Relaxed surfaces of TiC3Hf3B2 (P3m1)

Miller indices refer to the conventional cell with roughly a = 3.2 Å, c = 11.3 Å. A slab's termination, or an adsorbate's site, needn't be the most stable one. Unless it was free, the lattice is the bulk crystal's, which may come from another functional.

A (10-13) slab (10 B, 15 C, 15 Hf and 5 Ti atoms), relaxed in r2SCAN with the first 9 atoms held:
45
Lattice="3.2028 0 0 1.6014 14.0458 0 0 0 24.6139" pbc="T T F"
B 1.601 4.031 11.969
C 1.601 7.341 12.108
Ti 3.203 5.866 12.171
Hf 3.203 9.002 12.181
C 1.601 10.623 12.226
Hf 3.203 12.254 12.278
C 1.601 13.904 12.343
Hf 1.601 1.45 12.366
B 3.203 3.39 12.645
B 1.602 7.241 7.735
C 1.602 10.562 7.666
Hf 3.203 12.295 7.73
C 1.602 13.922 7.667
Hf 1.602 1.523 7.828
C 3.203 3.198 7.763
Ti 3.202 9.101 7.829
Hf 1.602 4.72 7.984
B 3.203 6.681 8.188
B 3.203 5.645 9.752
C 3.203 8.987 9.911
C 3.203 12.272 9.947
C 1.602 1.497 10.047
Ti 1.602 7.481 10
Hf 1.602 10.652 9.957
Hf 1.602 13.91 10.027
Hf 3.203 3.093 10.151
B 1.602 5.01 10.412
B 3.203 2.404 14.161
Ti 1.601 4.234 14.346
C 3.203 5.713 14.379
Hf 1.601 7.348 14.423
C 3.203 8.98 14.53
Hf 1.601 10.597 14.535
C 3.203 12.251 14.614
Hf 1.601 13.852 14.558
B 1.601 1.774 14.83
B 1.601 0.759 16.408
Ti 3.202 2.636 16.439
C 1.601 4.017 16.61
Hf 3.202 5.685 16.597
Hf 3.203 8.922 16.75
C 1.601 7.297 16.787
Hf 3.203 12.203 16.835
B 3.202 0.224 16.904
C 1.601 10.627 16.891

A (10-12) slab (10 B, 15 C, 15 Hf and 5 Ti atoms), relaxed in r2SCAN with the first 17 atoms held:
45
Lattice="3.2028 0 0 0 12.6023 0 0 0 27.3831" pbc="T T F"
Ti 1.601 8.98 11.506
B 0 7.139 11.633
B 1.601 6.627 12.412
Hf 0 4.668 12.481
C 1.601 3.098 12.741
Hf 0 1.463 12.969
C 1.601 12.45 13.207
Hf 0 10.847 13.451
C 1.601 9.199 13.673
Ti 0 7.759 13.996
B 1.601 5.918 14.123
B 0 5.406 14.902
Hf 1.601 3.447 14.972
C 0 1.877 15.232
Hf 1.601 0.242 15.459
C 0 11.229 15.698
Hf 1.601 9.626 15.941
C 1.601 5.612 7.64
Hf 0 7.072 7.657
Hf 0 3.925 8.017
C 1.601 2.314 8.133
Hf 0 0.722 8.485
C 1.601 11.614 8.713
Ti 0 10.231 9.102
B 1.601 8.335 9.201
B 0 7.835 9.932
Hf 1.601 5.914 10.028
C 0 4.299 10.191
Hf 1.601 2.709 10.477
C 0 1.072 10.665
Hf 1.601 12.092 10.968
C 0 10.427 11.177
C 0 8.022 16.193
Ti 1.601 6.568 16.412
B 0 4.725 16.573
B 1.601 4.223 17.344
Hf 0 2.125 17.512
C 1.601 0.598 17.757
Hf 0 11.58 17.911
C 1.601 10.016 18.263
Hf 0 8.453 18.377
Ti 0 5.534 18.718
C 1.601 6.846 18.689
B 1.601 3.612 19.098
B 0 3.481 19.537
